Relaxed structures: Pd(001) on Mo-ended MoC(0001) (tungsten carbide structure)

The metal film is strained to fit the substrate, and the learned potential PET-MAD placed it. DFT then relaxed the substrate's upper half and the film's two nearest planes, with the rest of the film rigid.

The substrate's slab alone (36 C and 36 Mo atoms), relaxed in r2SCAN+rVV10:
72
Lattice="-4.3589 7.5499 0 -7.2649 -7.5499 0 0 0 26.1158" pbc="T T F"
C -7.264 -4.193 5.5
C -4.358 -4.193 5.5
C -8.717 -1.677 5.5
C -5.811 -1.677 5.5
C -2.905 -1.677 5.5
C -10.17 0.84 5.5
C -7.264 0.84 5.5
C -4.358 0.84 5.5
C -1.452 0.84 5.5
C -5.811 3.357 5.5
C -2.905 3.357 5.5
C -4.358 5.873 5.5
Mo -5.812 -5.032 6.581
Mo -7.265 -2.516 6.581
Mo -4.359 -2.516 6.581
Mo -8.718 0.001 6.581
Mo -5.812 0.001 6.581
Mo -2.906 0.001 6.581
Mo 0 0.001 6.581
Mo -7.265 2.518 6.581
Mo -4.359 2.518 6.581
Mo -1.453 2.518 6.581
Mo -5.812 5.034 6.581
Mo -2.906 5.034 6.581
C -7.265 -4.194 8.069
C -4.359 -4.194 8.069
C -8.718 -1.678 8.069
C -5.812 -1.678 8.069
C -2.906 -1.678 8.069
C -10.171 0.839 8.069
C -7.265 0.839 8.069
C -4.359 0.839 8.069
C -1.453 0.839 8.069
C -5.812 3.356 8.069
C -2.906 3.356 8.069
C -4.359 5.872 8.069
Mo -7.264 -7.549 9.435
Mo -5.811 -5.033 9.435
Mo -10.17 -2.516 9.435
Mo -7.264 -2.516 9.435
Mo -4.358 -2.516 9.435
Mo -8.717 0.001 9.435
Mo -5.811 0.001 9.435
Mo -2.905 0.001 9.435
Mo -7.264 2.517 9.435
Mo -4.358 2.517 9.435
Mo -1.452 2.517 9.435
Mo -5.811 5.034 9.435
C -7.263 -4.193 10.896
C -4.358 -4.193 10.896
C -8.717 -1.676 10.896
C -5.811 -1.677 10.896
C -2.905 -1.677 10.896
C -10.17 0.84 10.896
C -7.263 0.84 10.896
C -4.357 0.84 10.896
C -1.452 0.84 10.896
C -5.811 3.357 10.896
C -2.905 3.357 10.896
C -4.358 5.873 10.896
Mo -7.264 -7.549 12.218
Mo -5.811 -5.033 12.218
Mo -7.264 -2.516 12.218
Mo -4.358 -2.516 12.218
Mo -8.717 0 12.218
Mo -5.811 0.001 12.218
Mo -2.905 0.001 12.218
Mo -7.264 2.517 12.218
Mo -4.358 2.517 12.218
Mo -1.452 2.517 12.218
Mo -5.811 5.034 12.218
Mo -2.905 5.034 12.218

The strained film alone (48 Pd atoms), relaxed in r2SCAN+rVV10:
48
Lattice="-4.3589 7.5499 0 -7.2649 -7.5499 0 0 0 26.1158" pbc="T T F"
Pd -7.093 -7.01 14.447
Pd -5.277 -5.123 14.447
Pd -7.335 -3.235 14.447
Pd -3.461 -3.235 14.447
Pd -9.394 -1.348 14.447
Pd -5.519 -1.348 14.447
Pd -1.644 -1.348 14.447
Pd -7.577 0.54 14.447
Pd -3.703 0.54 14.447
Pd -5.761 2.427 14.447
Pd -1.887 2.427 14.447
Pd -3.945 4.315 14.447
Pd -7.213 -5.122 16.42
Pd -9.272 -3.235 16.42
Pd -5.397 -3.235 16.42
Pd -7.456 -1.347 16.42
Pd -3.581 -1.347 16.42
Pd -9.514 0.54 16.42
Pd -5.639 0.54 16.42
Pd -1.765 0.54 16.42
Pd -7.698 2.428 16.42
Pd -3.823 2.428 16.42
Pd -5.881 4.315 16.42
Pd -4.065 6.203 16.42
Pd -7.091 -7.008 18.405
Pd -5.275 -5.121 18.405
Pd -7.333 -3.234 18.405
Pd -3.458 -3.233 18.405
Pd -9.391 -1.346 18.405
Pd -5.517 -1.346 18.405
Pd -1.642 -1.346 18.405
Pd -7.575 0.541 18.405
Pd -3.701 0.542 18.405
Pd -5.759 2.429 18.405
Pd -1.884 2.429 18.405
Pd -3.943 4.316 18.405
Pd -7.212 -5.121 20.351
Pd -9.27 -3.234 20.351
Pd -5.396 -3.234 20.351
Pd -7.454 -1.346 20.351
Pd -3.579 -1.346 20.351
Pd -9.512 0.541 20.351
Pd -5.638 0.542 20.351
Pd -1.763 0.542 20.351
Pd -7.696 2.429 20.351
Pd -3.822 2.429 20.351
Pd -5.88 4.316 20.351
Pd -4.064 6.204 20.351
